Relaxed point defects in Tb2Te2S (R-3m)

Each is one defect in a periodic cell, named by the atoms that it adds and removes. Nearby atoms may have rearranged, and its site needn't be the most stable one. Unless it was free, the lattice is the bulk crystal's, which may come from another functional.

One S vacancy (S9Tb20Te20, charge +2), relaxed in r2SCAN+rVV10:
49
Lattice="10.4654 -3.6253 0 -4.1862 2.4169 -10.0447 0 14.5013 0" pbc="T T T"
S -0.008 9.666 -10.043
S 2.054 13.287 -10.035
Tb 6.302 1.465 -8.35
Tb 2.135 1.234 -8.348
Tb 0.022 4.829 -8.349
Tb 4.165 4.882 -8.33
Tb 2.08 8.4 -8.339
Tb 6.271 8.418 -8.347
Tb -2.058 8.509 -8.341
Tb 3.975 11.947 -8.324
Tb -0.028 12.036 -8.34
Tb -1.861 15.574 -8.31
Te 4.292 -0.048 -6.808
Te -2.163 3.569 -6.801
Te 6.288 10.938 -6.8
Te 2.092 3.613 -6.618
Te 6.292 3.709 -6.589
Te -0.015 7.216 -6.637
Te 4.187 7.26 -6.608
Te 2.025 10.805 -6.563
Te -2.103 10.888 -6.591
Te 0.102 14.44 -6.557
Te 6.179 -1.151 -3.492
Te 8.383 2.401 -3.461
Te 4.254 2.483 -3.484
Te -0.012 9.581 -3.457
Te 2.092 6.031 -3.445
Te 6.293 6.074 -3.413
Te 4.188 9.676 -3.43
Te -0.007 2.349 -3.247
Te 8.444 9.721 -3.248
Te 1.989 13.339 -3.237
Tb 8.142 -2.287 -1.737
Tb 2.305 1.343 -1.722
Tb 6.309 1.252 -1.71
Tb 8.337 4.781 -1.71
Tb 0.008 4.87 -1.704
Tb 4.199 4.891 -1.712
Tb 2.116 8.409 -1.72
Tb 6.259 8.463 -1.701
Tb -0.022 11.824 -1.697
Tb 4.146 12.056 -1.7
S 4.231 0 -0.016
S 8.351 0.048 0
S 6.287 3.625 -0.006
S 2.126 3.689 -0.004
S 0 7.249 -0.002
S 8.34 7.186 -0.001
S 2.118 10.826 -0.004

One S vacancy (S9Tb20Te20, charge +1, atomic moments summing to 0.4 μB), loosely relaxed in r2SCAN+rVV10:
49
Lattice="10.4654 -3.6253 0 -4.1862 2.4169 -10.0447 0 14.5013 0" pbc="T T T"
S 2.071 13.286 -10.043
Tb 2.122 1.222 -8.352
Tb 6.297 1.346 -8.36
Tb -0.01 12.055 -8.353
Tb 0.006 4.824 -8.344
Tb 4.171 4.866 -8.345
Tb 2.09 8.417 -8.347
Tb 6.273 8.44 -8.346
Tb -2.067 8.487 -8.35
Tb 4.082 12.01 -8.341
Tb -1.966 15.629 -8.334
Te 4.248 -0.024 -6.731
Te -2.13 3.585 -6.718
Te 6.288 10.899 -6.716
Te 2.097 3.615 -6.629
Te 6.288 3.669 -6.626
Te -0.007 7.227 -6.637
Te 4.188 7.249 -6.615
Te 2.068 10.833 -6.604
Te -2.096 10.884 -6.619
Te 0.053 14.463 -6.601
Te 6.228 -1.173 -3.448
Te 8.377 2.405 -3.43
Te 4.214 2.456 -3.445
Te 2.092 6.041 -3.433
Te 6.286 6.063 -3.409
Te -0.007 9.62 -3.424
Te 4.185 9.674 -3.42
Te -0.009 2.39 -3.331
Te 8.413 9.706 -3.333
Te 2.032 13.314 -3.318
Tb 8.246 -2.341 -1.714
Tb 6.29 1.234 -1.696
Tb 2.199 1.28 -1.708
Tb 0.007 4.849 -1.702
Tb 8.347 4.802 -1.701
Tb 4.189 4.872 -1.702
Tb 2.109 8.424 -1.705
Tb 6.277 8.467 -1.705
Tb -0.017 11.943 -1.689
Tb 4.158 12.068 -1.697
S 4.209 0.002 -0.005
S 8.36 0.024 0.001
S 6.282 3.622 -0.006
S 2.116 3.662 -0.002
S 0 7.249 -0.002
S 8.35 7.21 -0.002
S 4.185 7.252 0.001
S 2.107 10.849 -0.005

One Te vacancy (S10Tb20Te19, charge +2), relaxed in r2SCAN+rVV10:
49
Lattice="10.4654 -3.6253 0 -4.1862 2.4169 -10.0447 0 14.5013 0" pbc="T T T"
S -4.152 16.895 -10.042
Tb 6.258 8.428 -8.351
Tb -2.084 8.462 -8.379
Tb 2.098 8.482 -8.369
Tb 2.119 1.206 -8.347
Tb 6.323 1.219 -8.323
Tb 4.213 4.845 -8.334
Tb 0.002 4.858 -8.322
Tb 0 12.05 -8.323
Tb 4.207 12.057 -8.321
Tb -2.078 15.692 -8.284
Te 2.108 3.622 -6.656
Te 6.297 3.625 -6.652
Te 0.013 7.27 -6.658
Te -2.102 10.862 -6.653
Te 4.223 -0.017 -6.639
Te -2.073 3.62 -6.621
Te 4.169 7.24 -6.644
Te 6.289 10.843 -6.625
Te 2.108 10.871 -6.638
Te 0.029 14.479 -6.639
Te 2.055 6.028 -3.455
Te -0.007 9.667 -3.463
Te -0.044 2.382 -3.399
Te 4.243 2.378 -3.43
Te 8.322 2.368 -3.42
Te 6.268 6.085 -3.433
Te 4.196 9.747 -3.413
Te 8.355 9.772 -3.425
Te 2.182 13.279 -3.404
Tb -0.026 12.054 -1.754
Tb 2.162 1.205 -1.706
Tb -0.018 4.811 -1.704
Tb 4.157 4.876 -1.745
Tb 8.373 4.867 -1.746
Tb 2.065 8.414 -1.742
Tb 6.272 8.485 -1.712
Tb 8.593 -2.537 -1.515
Tb 6.29 1.443 -1.549
Tb 3.996 11.961 -1.53
S 4.247 -0.033 -0.073
S 8.317 -0.031 -0.081
S 6.294 10.941 -0.073
S 2.105 3.621 -0.016
S 6.28 3.645 -0.019
S 0.002 7.257 -0.034
S 4.19 7.253 -0.037
S 8.388 7.251 -0.036
S 2.07 10.871 -0.017

One Tb vacancy (S10Tb19Te20, charge -3), relaxed in r2SCAN+rVV10:
49
Lattice="10.4654 -3.6253 0 -4.1862 2.4169 -10.0447 0 14.5013 0" pbc="T T T"
S -2.114 13.286 -10.038
S 6.262 13.29 -10.031
Tb 4.154 4.766 -8.358
Tb -2.081 8.443 -8.387
Tb 2.097 8.465 -8.367
Tb 6.275 8.461 -8.363
Tb 6.203 1.19 -8.334
Tb 0.025 4.764 -8.336
Tb 0.043 12.146 -8.342
Tb 4.172 12.166 -8.324
Tb -2.01 15.707 -8.312
Te 2.111 3.493 -6.827
Te 0.13 14.545 -6.798
Te 4.103 0.046 -6.749
Te 6.306 3.632 -6.657
Te 0.007 7.247 -6.669
Te 4.185 7.235 -6.677
Te -2.091 10.857 -6.686
Te 6.286 10.857 -6.664
Te -2.108 3.637 -6.629
Te 2.095 10.846 -6.639
Te -0.054 2.395 -3.406
Te 4.219 2.389 -3.378
Te 8.316 2.409 -3.36
Te 6.287 6.036 -3.414
Te 2.111 6.064 -3.438
Te -0.01 9.682 -3.39
Te 4.177 9.736 -3.364
Te 8.399 9.722 -3.382
Te 2.119 13.267 -3.358
Te 6.247 -1.196 -3.303
Tb 2.076 1.212 -1.692
Tb 0 4.811 -1.714
Tb 4.177 4.818 -1.709
Tb 8.362 4.827 -1.68
Tb 2.094 8.456 -1.694
Tb 6.286 8.477 -1.704
Tb -0.002 12.105 -1.669
Tb 8.346 -2.396 -1.558
Tb 6.268 1.164 -1.525
Tb 4.211 12.11 -1.517
S 4.011 0.103 -0.066
S 8.54 0.086 -0.081
S 6.29 10.692 -0.066
S 2.102 3.649 -0.024
S 6.283 3.653 -0.007
S 4.191 7.226 -0.024
S 8.377 7.226 -0.011
S 0.03 7.271 -0.031

One Tb vacancy (S10Tb19Te20, charge -2, atomic moments summing to 0.6 μB), relaxed in r2SCAN+rVV10:
49
Lattice="10.4654 -3.6253 0 -4.1862 2.4169 -10.0447 0 14.5013 0" pbc="T T T"
S 6.245 -1.197 -10.023
S 2.101 6.048 -10.028
S 4.185 9.658 -10.033
S -2.124 13.285 -10.025
Tb 6.246 1.249 -8.383
Tb 4.216 4.769 -8.377
Tb -2.059 8.448 -8.379
Tb 2.1 8.457 -8.356
Tb 0.034 4.716 -8.341
Tb 6.277 8.473 -8.337
Tb 0.034 12.142 -8.343
Tb 4.117 12.182 -8.345
Tb -2.029 15.703 -8.32
Te 2.184 3.311 -6.819
Te 0.099 14.537 -6.778
Te 4.005 0.205 -6.742
Te 0.026 7.187 -6.664
Te 4.182 7.202 -6.664
Te -2.09 10.856 -6.671
Te 6.231 10.91 -6.661
Te -2.139 3.64 -6.633
Te 6.326 3.635 -6.642
Te 2.094 10.853 -6.628
Te -0.042 2.398 -3.419
Te 4.218 2.403 -3.375
Te 8.318 2.416 -3.374
Te 6.294 6.036 -3.409
Te 2.13 6.07 -3.436
Te -0.011 9.678 -3.383
Te 4.176 9.734 -3.358
Te 8.396 9.713 -3.396
Te 2.11 13.262 -3.36
Te 6.241 -1.196 -3.324
Tb 2.08 1.208 -1.703
Tb 0.006 4.818 -1.745
Tb 4.191 4.824 -1.703
Tb 8.365 4.827 -1.679
Tb 2.094 8.46 -1.687
Tb 6.287 8.479 -1.707
Tb -0.012 12.104 -1.668
Tb 8.348 -2.4 -1.596
Tb 6.27 1.168 -1.557
Tb 4.207 12.112 -1.529
S 4.019 0.099 -0.06
S 8.552 0.087 -0.091
S 6.293 10.71 -0.064
S 2.117 3.636 -0.011
S 4.192 7.223 -0.007
S 0.032 7.268 -0.011

One interstitial S atom (S11Tb20Te20, charge -2), loosely relaxed in r2SCAN+rVV10:
51
Lattice="10.4654 -3.6253 0 -4.1862 2.4169 -10.0447 0 14.5013 0" pbc="T T T"
S -0.063 2.351 -9.993
S 4.165 2.412 -10.016
S -4.17 2.488 -10.005
S 1.625 5.769 -10.029
S -2.123 5.97 -9.986
S -3.701 9.387 -10.034
S 0.091 9.666 -10.028
S -2.098 13.275 -10.017
S 2.069 13.376 -10.003
S 4.202 7.244 -9.857
Tb 2.231 8.383 -8.451
Tb 6.175 8.379 -8.452
Tb 4.202 4.983 -8.43
Tb 2.092 1.234 -8.32
Tb 6.265 1.235 -8.3
Tb 0.005 12.065 -8.328
Tb 4.197 12.16 -8.256
Tb -2.111 15.662 -8.316
Tb -0.065 4.773 -8.234
Tb -1.991 8.424 -8.24
Te 2.103 10.825 -6.667
Te 6.269 10.795 -6.651
Te 4.166 0.087 -6.557
Te -2.198 3.534 -6.563
Te 2.15 3.644 -6.642
Te 6.26 3.661 -6.638
Te 0.144 7.211 -6.6
Te -2.111 10.899 -6.644
Te 0.007 14.483 -6.615
Te 4.212 7.252 -6.455
Te 6.235 -1.228 -3.365
Te 8.353 2.16 -3.429
Te 0.002 2.395 -3.374
Te 4.14 2.398 -3.42
Te 2.073 6.005 -3.423
Te 6.067 6.178 -3.432
Te 4.199 9.714 -3.375
Te 8.372 9.747 -3.421
Te 0.243 9.821 -3.438
Te 2.116 13.338 -3.373
Tb 8.393 4.845 -2.36
Tb 8.35 -2.372 -1.653
Tb 2.171 8.374 -1.652
Tb -0.038 12.192 -1.653
Tb 2.066 1.206 -1.632
Tb 6.177 1.193 -1.634
Tb 0.07 4.809 -1.624
Tb 4.141 4.754 -1.649
Tb 6.309 8.545 -1.64
Tb 4.153 12.078 -1.626
S 8.38 7.785 -0.017

One interstitial Te atom (S10Tb20Te21, charge -2), loosely relaxed in r2SCAN+rVV10:
51
Lattice="10.4654 -3.6253 0 -4.1862 2.4169 -10.0447 0 14.5013 0" pbc="T T T"
S 4.174 2.44 -10.043
S -2.139 6.038 -10.038
S 6.268 6.041 -9.993
S 4.226 9.684 -10.02
S -2.086 13.315 -10.034
Tb -2.085 8.408 -8.456
Tb 2.087 8.459 -8.527
Tb 6.29 8.451 -8.46
Tb 0.046 12.144 -8.496
Tb 4.204 12.091 -8.461
Tb -2.068 15.738 -8.45
Tb 2.113 1.176 -8.401
Tb 6.276 1.182 -8.361
Tb -0.018 4.806 -8.427
Tb 4.142 4.79 -8.415
Te -2.074 3.643 -6.653
Te 2.056 3.604 -6.673
Te 6.272 3.678 -6.683
Te 0.002 7.241 -6.706
Te 2.154 10.866 -6.746
Te -0.007 14.498 -6.677
Te 4.184 -0.006 -6.644
Te 3.809 7.135 -6.592
Te 6.3 11.131 -6.626
Te -1.563 10.682 -6.526
Te 6.468 8.09 -5.66
Te 6.269 -1.183 -3.362
Te -0.031 2.442 -3.365
Te 4.152 2.454 -3.398
Te 8.342 2.473 -3.394
Te 2.049 6.071 -3.369
Te 2.066 13.298 -3.375
Te 0.009 9.665 -3.308
Te 4.204 9.657 -3.305
Te 8.388 9.697 -3.316
Te 6.268 5.999 -3.216
Tb 2.07 1.224 -1.669
Tb 6.246 1.253 -1.671
Tb 8.348 -2.372 -1.621
Tb 4.087 4.827 -1.623
Tb 8.415 4.818 -1.567
Tb -0.057 4.873 -1.644
Tb 2.107 8.465 -1.594
Tb 0.016 12.08 -1.584
Tb 4.17 12.103 -1.633
Tb 6.312 8.472 -1.516
S 0.035 0.032 -0.001
S 4.188 0.019 -0.02
S 6.258 3.602 -0.004
S 4.128 7.271 0.001
S 6.303 10.929 -0.006

One interstitial Tb atom (S10Tb21Te20, charge +3), loosely relaxed in r2SCAN+rVV10:
51
Lattice="10.4654 -3.6253 0 -4.1862 2.4169 -10.0447 0 14.5013 0" pbc="T T T"
S 6.28 -1.208 -9.929
S -0.023 2.389 -9.934
S 4.192 2.427 -9.936
S -2.089 6.001 -9.934
S 6.279 6.041 -9.928
S 2.06 6.06 -9.916
S 0.033 9.655 -9.941
S 4.182 9.701 -9.924
S -2.101 13.282 -9.925
S 2.118 13.319 -9.923
Tb -2.083 8.457 -8.483
Tb 6.284 1.107 -8.275
Tb -0.028 4.712 -8.255
Tb 4.099 4.859 -8.263
Tb 6.235 8.521 -8.253
Tb 0.094 12.144 -8.289
Tb 2.118 1.209 -8.212
Tb 2.141 8.532 -8.236
Tb 4.215 12.114 -8.189
Tb -2.079 15.668 -8.21
Te 6.252 3.597 -6.642
Te 0.027 7.208 -6.62
Te -2.07 10.901 -6.638
Te 4.214 0.019 -6.499
Te -2.102 3.598 -6.511
Te 2.093 3.627 -6.505
Te 4.183 7.241 -6.528
Te 2.097 10.892 -6.506
Te 6.288 10.851 -6.493
Te 0.021 14.473 -6.519
Tb 8.368 4.837 -4.905
Te 6.258 -1.186 -3.299
Te -0.004 2.438 -3.321
Te 4.185 2.399 -3.309
Te 2.097 6.044 -3.279
Te 4.191 9.664 -3.309
Te 8.38 9.691 -3.308
Te 2.066 13.266 -3.317
Te 8.347 2.395 -3.175
Te 6.25 6.089 -3.184
Te 0.026 9.695 -3.173
Tb 8.361 -2.382 -1.605
Tb 2.067 1.173 -1.627
Tb 0.041 4.77 -1.559
Tb 4.136 4.753 -1.574
Tb 2.182 8.432 -1.553
Tb 6.31 8.584 -1.557
Tb 4.16 12.082 -1.6
Tb 6.187 1.143 -1.528
Tb -0.006 12.183 -1.539
Tb 8.361 4.835 -1.331

One interstitial Tb atom (S10Tb21Te20, charge +2, atomic moments summing to 0.6 μB), loosely relaxed in r2SCAN+rVV10:
51
Lattice="10.4654 -3.6253 0 -4.1862 2.4169 -10.0447 0 14.5013 0" pbc="T T T"
S 6.278 -1.209 -9.931
S -0.021 2.386 -9.933
S 4.19 2.434 -9.931
S -2.092 6.003 -9.935
S 2.055 6.048 -9.914
S 6.28 6.04 -9.93
S 0.038 9.66 -9.945
S 4.185 9.705 -9.923
S -2.098 13.275 -9.927
S 2.115 13.321 -9.925
Tb -2.085 8.458 -8.442
Tb 6.291 1.112 -8.277
Tb -0.03 4.722 -8.269
Tb 4.111 4.878 -8.27
Tb 2.162 8.509 -8.26
Tb 6.227 8.495 -8.276
Tb 0.091 12.128 -8.285
Tb 2.126 1.204 -8.223
Tb 4.209 12.102 -8.209
Tb -2.079 15.668 -8.215
Te 6.237 3.587 -6.631
Te 0.044 7.204 -6.625
Te -2.071 10.923 -6.618
Te 4.211 0 -6.502
Te -2.099 3.596 -6.506
Te 2.091 3.627 -6.525
Te 4.199 7.249 -6.511
Te 2.097 10.874 -6.513
Te 6.284 10.853 -6.51
Te 0.025 14.482 -6.525
Tb 8.372 4.834 -4.907
Te 6.251 -1.194 -3.295
Te -0.004 2.436 -3.303
Te 4.184 2.415 -3.302
Te 2.082 6.043 -3.298
Te 4.19 9.664 -3.289
Te 8.377 9.695 -3.306
Te 2.064 13.288 -3.31
Te 8.351 2.371 -3.193
Te 6.238 6.091 -3.186
Te 0.042 9.702 -3.185
Tb 8.357 -2.377 -1.599
Tb 2.071 1.189 -1.604
Tb 4.119 4.78 -1.554
Tb 4.153 12.086 -1.591
Tb 6.19 1.159 -1.53
Tb 0.051 4.795 -1.537
Tb 2.17 8.414 -1.543
Tb 6.308 8.57 -1.544
Tb -0.013 12.176 -1.536
Tb 8.365 4.834 -1.37

S in place of one Tb atom (S11Tb19Te20, charge +1), relaxed in r2SCAN+rVV10:
50
Lattice="10.4654 -3.6253 0 -4.1862 2.4169 -10.0447 0 14.5013 0" pbc="T T T"
S 2.081 6.014 -10.027
S 0.006 9.633 -10.035
S 4.199 9.636 -10.024
S -4.152 9.675 -10.03
S -2.101 13.288 -10.012
S 6.237 13.3 -10.042
Tb 6.254 1.306 -8.454
Tb 4.276 4.802 -8.451
Tb -0.099 4.787 -8.433
Tb 0.084 12.019 -8.438
Tb 4.127 12.018 -8.421
Tb -2.145 15.803 -8.44
Tb 2.116 8.383 -8.35
Tb -2.045 8.472 -8.332
Tb 6.311 8.467 -8.332
S 2.084 1.19 -7.592
Te 4.073 0.05 -6.578
Te 2.081 3.495 -6.607
Te -2.206 3.644 -6.646
Te 6.299 3.627 -6.643
Te 0.027 7.138 -6.64
Te 4.201 7.145 -6.644
Te 2.112 10.824 -6.637
Te -2.01 10.935 -6.632
Te 6.292 10.928 -6.642
Te 0.07 14.534 -6.603
Te 6.236 -1.203 -3.376
Te -0.068 2.412 -3.423
Te 4.204 2.412 -3.393
Te 8.319 2.417 -3.396
Te 6.292 6.029 -3.419
Te 2.118 6.066 -3.444
Te -0.008 9.659 -3.402
Te 4.179 9.709 -3.38
Te 8.387 9.693 -3.412
Te 2.097 13.249 -3.382
Tb -0.009 4.839 -1.762
Tb 2.07 1.201 -1.75
Tb 4.192 4.836 -1.725
Tb 8.365 4.823 -1.704
Tb 2.092 8.457 -1.708
Tb 6.283 8.459 -1.734
Tb -0.012 12.066 -1.707
Tb 8.323 -2.406 -1.643
Tb 6.263 1.177 -1.621
Tb 4.195 12.092 -1.596
S 4.027 0.075 -0.026
S 8.498 0.069 -0.043
S 2.089 3.645 -0.008
S 6.3 10.721 -0.012

S in place of one Tb atom (S11Tb19Te20, charge -1), relaxed in r2SCAN+rVV10:
50
Lattice="10.4654 -3.6253 0 -4.1862 2.4169 -10.0447 0 14.5013 0" pbc="T T T"
Tb 6.238 1.255 -8.421
Tb -0.024 4.79 -8.425
Tb 4.225 4.802 -8.43
Tb 2.113 8.424 -8.394
Tb -2.078 8.455 -8.414
Tb 6.317 8.475 -8.388
Tb 0.062 12.051 -8.446
Tb 4.136 12.069 -8.446
Tb -2.085 15.767 -8.41
S 2.11 1.197 -7.118
Te 6.296 3.633 -6.67
Te -2.123 3.658 -6.675
Te 0.005 7.226 -6.701
Te 4.225 7.23 -6.695
Te 2.108 10.835 -6.678
Te -2.052 10.872 -6.692
Te 6.277 10.92 -6.693
Te 4.264 -0.092 -6.587
Te 2.114 3.778 -6.604
Te -0.09 14.401 -6.641
Te 6.266 -1.197 -3.369
Te -0.043 2.407 -3.432
Te 4.204 2.408 -3.414
Te 8.326 2.416 -3.402
Te 6.283 6.037 -3.443
Te 2.107 6.07 -3.446
Te -0.015 9.678 -3.432
Te 4.175 9.725 -3.406
Te 8.387 9.708 -3.416
Te 2.11 13.273 -3.412
Tb -0.009 4.825 -1.751
Tb 6.28 8.479 -1.755
Tb 2.084 1.208 -1.738
Tb 4.18 4.833 -1.738
Tb 8.365 4.833 -1.722
Tb 2.087 8.471 -1.733
Tb 0.004 12.093 -1.723
Tb 8.339 -2.396 -1.628
Tb 6.267 1.172 -1.61
Tb 4.209 12.118 -1.601
S 4.047 0.08 -0.059
S 8.5 0.072 -0.078
S 6.29 10.733 -0.072
S 10.452 -3.617 -0.018
S 2.087 3.636 -0.027
S 6.286 3.625 -0.033
S 4.188 7.23 -0.045
S 8.389 7.233 -0.026
S 0.023 7.276 -0.031
S 2.08 10.886 -0.028

Te in place of one Tb atom (S10Tb19Te21, charge +1), relaxed in r2SCAN+rVV10:
50
Lattice="10.4654 -3.6253 0 -4.1862 2.4169 -10.0447 0 14.5013 0" pbc="T T T"
S -2.092 13.298 -10.038
Tb 6.283 1.299 -8.449
Tb -0.078 4.821 -8.434
Tb 4.276 4.833 -8.444
Tb 2.118 8.408 -8.37
Tb -2.053 8.474 -8.361
Tb 6.313 8.469 -8.366
Tb 0.062 12.021 -8.438
Tb 4.144 12.019 -8.428
Tb -2.141 15.792 -8.442
Te 2.096 1.202 -7.73
Te -2.155 3.638 -6.66
Te 6.299 3.629 -6.653
Te 0.021 7.188 -6.656
Te 4.214 7.192 -6.662
Te 2.108 10.842 -6.653
Te -2.037 10.909 -6.656
Te 6.29 10.908 -6.663
Te 4.252 -0.041 -6.507
Te 2.091 3.693 -6.526
Te -0.08 14.453 -6.533
Te 2.12 6.082 -3.452
Te 6.258 -1.199 -3.377
Te -0.063 2.424 -3.43
Te 4.205 2.417 -3.41
Te 8.331 2.421 -3.413
Te 6.291 6.034 -3.442
Te -0.007 9.668 -3.426
Te 4.186 9.719 -3.406
Te 8.376 9.702 -3.418
Te 2.103 13.267 -3.4
Tb 2.07 1.215 -1.762
Tb 0.003 4.853 -1.769
Tb 6.275 8.455 -1.751
Tb 8.338 -2.404 -1.652
Tb 4.196 4.842 -1.74
Tb 8.368 4.832 -1.724
Tb 2.097 8.475 -1.728
Tb -0.008 12.074 -1.728
Tb 6.271 1.192 -1.642
Tb 4.195 12.098 -1.627
S 8.514 0.084 -0.051
S 10.434 -3.614 -0.011
S 4.033 0.089 -0.042
S 2.098 3.649 -0.023
S 6.278 3.612 -0.001
S 4.19 7.227 -0.014
S 8.387 7.23 -0.005
S 0.032 7.268 -0.014
S 6.298 10.719 -0.032

Te in place of one Tb atom (S10Tb19Te21, charge -1), loosely relaxed in r2SCAN+rVV10:
50
Lattice="10.4654 -3.6253 0 -4.1862 2.4169 -10.0447 0 14.5013 0" pbc="T T T"
Tb 0.041 12.035 -8.464
Tb 4.131 12.048 -8.461
Tb 6.285 1.26 -8.445
Tb -0.023 4.823 -8.44
Tb 4.238 4.836 -8.446
Tb 2.106 8.438 -8.402
Tb -2.093 8.458 -8.436
Tb 6.32 8.471 -8.414
Tb -2.121 15.765 -8.432
Te 2.089 1.229 -7.228
Te -2.079 3.649 -6.677
Te 6.283 3.622 -6.678
Te -0.022 7.266 -6.71
Te 4.235 7.272 -6.705
Te -2.075 10.849 -6.701
Te 2.093 10.848 -6.68
Te 6.255 10.902 -6.705
Te -0.283 14.295 -6.572
Te 4.435 -0.176 -6.54
Te 2.124 4.009 -6.526
Te 6.273 -1.197 -3.366
Te -0.049 2.414 -3.43
Te 4.206 2.414 -3.408
Te 8.326 2.422 -3.403
Te 6.275 6.04 -3.449
Te 2.104 6.099 -3.434
Te -0.023 9.683 -3.431
Te 4.167 9.724 -3.411
Te 8.363 9.709 -3.396
Te 2.102 13.283 -3.415
Tb -0.008 4.841 -1.752
Tb 2.075 1.216 -1.743
Tb 4.176 4.846 -1.739
Tb 8.351 4.844 -1.728
Tb 2.078 8.498 -1.726
Tb 6.259 8.473 -1.745
Tb -0.006 12.103 -1.723
Tb 8.337 -2.386 -1.621
Tb 6.269 1.177 -1.609
Tb 4.203 12.123 -1.614
S 4.04 0.081 -0.067
S 8.513 0.07 -0.077
S 6.279 10.741 -0.079
S 2.092 3.642 -0.038
S 6.286 3.625 -0.033
S 4.179 7.227 -0.047
S 8.374 7.236 -0.036
S 0.015 7.284 -0.042
S 2.082 10.899 -0.034
S 10.446 10.883 -0.027

Te in place of one Tb atom (S10Tb19Te21, charge -3), loosely relaxed in r2SCAN+rVV10:
50
Lattice="10.4654 -3.6253 0 -4.1862 2.4169 -10.0447 0 14.5013 0" pbc="T T T"
S 2.11 6.073 -10.018
Tb 6.265 1.153 -8.381
Tb -2.112 8.416 -8.438
Tb 2.094 8.449 -8.385
Tb 6.284 8.437 -8.432
Tb 0.037 12.094 -8.399
Tb 4.155 12.142 -8.387
Tb -2.059 15.665 -8.363
Tb 0.06 4.71 -8.332
Tb 4.118 4.694 -8.33
Te 2.061 2.426 -8.135
Te 4.23 -0.051 -6.69
Te 6.291 3.574 -6.667
Te -0.046 7.291 -6.704
Te 4.233 7.286 -6.719
Te -2.115 10.819 -6.731
Te 2.086 10.845 -6.674
Te 6.248 10.83 -6.714
Te -0.028 14.401 -6.724
Te -2.064 3.58 -6.648
Te 2.133 4.21 -6.088
Te -0.092 2.358 -3.501
Te 6.295 6.006 -3.418
Te 2.197 6.122 -3.407
Te -0.017 9.637 -3.413
Te 4.16 9.701 -3.394
Te 8.362 9.689 -3.431
Te 2.068 13.225 -3.45
Te 6.243 -1.183 -3.301
Te 4.285 2.344 -3.333
Te 8.267 2.354 -3.324
Tb 2.029 1.196 -1.8
Tb 0.041 4.79 -1.814
Tb 4.225 4.772 -1.681
Tb 8.363 4.793 -1.681
Tb 2.084 8.496 -1.669
Tb 6.271 8.465 -1.721
Tb -0.028 12.083 -1.728
Tb 8.35 -2.424 -1.605
Tb 4.166 12.106 -1.593
Tb 6.27 1.069 -1.366
S 3.816 0.014 -0.2
S 8.751 0.005 -0.188
S 0.011 7.231 -0.056
S 6.265 10.712 -0.087
S 2.142 3.599 -0.043
S 4.174 7.207 -0.047
S 8.365 7.213 -0.041
S 10.435 10.843 -0.036
S 2.059 10.864 -0.042

Te in place of one Tb atom (S10Tb19Te21, charge -2, atomic moments summing to 0.6 μB), loosely relaxed in r2SCAN+rVV10:
50
Lattice="10.4654 -3.6253 0 -4.1862 2.4169 -10.0447 0 14.5013 0" pbc="T T T"
S 2.105 6.041 -10.005
Tb 6.275 1.174 -8.387
Tb 4.145 4.719 -8.351
Tb -2.103 8.426 -8.416
Tb 2.094 8.442 -8.383
Tb 6.287 8.452 -8.417
Tb 0.059 12.097 -8.42
Tb 4.147 12.12 -8.393
Tb -2.119 15.727 -8.404
Tb 0.071 4.701 -8.342
Te 2.073 2.247 -8.041
Te 0.038 14.529 -6.758
Te 4.276 -0.086 -6.669
Te -2.059 3.599 -6.651
Te 6.289 3.59 -6.662
Te 4.226 7.246 -6.707
Te -0.034 7.265 -6.701
Te 2.08 10.846 -6.672
Te 6.278 10.836 -6.697
Te -2.068 10.873 -6.717
Te 2.122 4.144 -6.105
Te -0.097 2.385 -3.49
Te 2.062 13.238 -3.466
Te 6.288 6.001 -3.415
Te 2.179 6.11 -3.409
Te -0.024 9.629 -3.414
Te 4.156 9.699 -3.403
Te 8.355 9.683 -3.439
Te 6.23 -1.189 -3.324
Te 4.28 2.345 -3.343
Te 8.265 2.356 -3.323
Tb 2.031 1.2 -1.81
Tb 0.031 4.803 -1.795
Tb 4.216 4.768 -1.681
Tb 8.358 4.794 -1.683
Tb 2.084 8.489 -1.678
Tb 6.267 8.461 -1.731
Tb -0.026 12.078 -1.739
Tb 8.339 -2.425 -1.629
Tb 4.152 12.106 -1.617
Tb 6.261 1.062 -1.401
S 3.822 0.025 -0.19
S 8.7 0.009 -0.162
S 6.27 10.726 -0.085
S 2.133 3.608 -0.036
S 0.001 7.23 -0.026
S 4.175 7.215 -0.037
S 8.367 7.219 -0.031
S 2.052 10.865 -0.031
S 10.427 10.852 -0.045

Tb in place of one S atom (S9Tb21Te20, charge +1), relaxed in r2SCAN+rVV10:
50
Lattice="10.4654 -3.6253 0 -4.1862 2.4169 -10.0447 0 14.5013 0" pbc="T T T"
S 4.058 9.47 -10.027
S 0.017 9.666 -10.032
S -2.021 13.124 -10.021
S 1.924 13.267 -10.043
Tb 6.34 1.662 -8.52
Tb 2.163 1.274 -8.351
Tb 0.043 4.844 -8.368
Tb 4.139 4.887 -8.361
Tb 3.779 11.798 -8.383
Tb -1.654 15.486 -8.359
Tb 2.061 8.344 -8.329
Tb 6.271 8.344 -8.332
Tb -2.024 8.521 -8.345
Tb -0.038 11.985 -8.311
Te 4.457 -0.129 -7.123
Te 6.302 11.044 -7.079
Te -2.257 3.521 -7.025
Te 2.091 3.63 -6.594
Te 6.29 3.786 -6.605
Te -0.047 7.185 -6.589
Te 4.181 7.242 -6.57
Te 1.955 10.683 -6.487
Te -2.128 10.879 -6.538
Te 0.246 14.373 -6.517
Te 4.329 2.608 -3.562
Te 6.032 -1.083 -3.529
Te 8.409 2.41 -3.511
Te 2.098 6.05 -3.479
Te 6.327 6.107 -3.46
Te 4.187 9.663 -3.453
Te -0.008 9.508 -3.445
Te 8.535 9.768 -3.032
Te -0.021 2.237 -2.943
Te 1.826 13.42 -2.939
Tb 7.922 -2.204 -1.682
Tb 6.321 1.304 -1.737
Tb 2.513 1.486 -1.665
Tb 8.306 4.771 -1.706
Tb 0.01 4.95 -1.716
Tb 4.219 4.947 -1.721
Tb 2.14 8.405 -1.687
Tb 6.236 8.448 -1.682
Tb 4.113 12.019 -1.694
Tb -0.06 11.635 -1.532
Tb 0.003 0.008 -0.007
S 4.352 0.02 -0.002
S 8.299 0.167 -0.026
S 6.265 3.626 -0.018
S 2.226 3.82 -0.023
S 0 7.25 -0.003
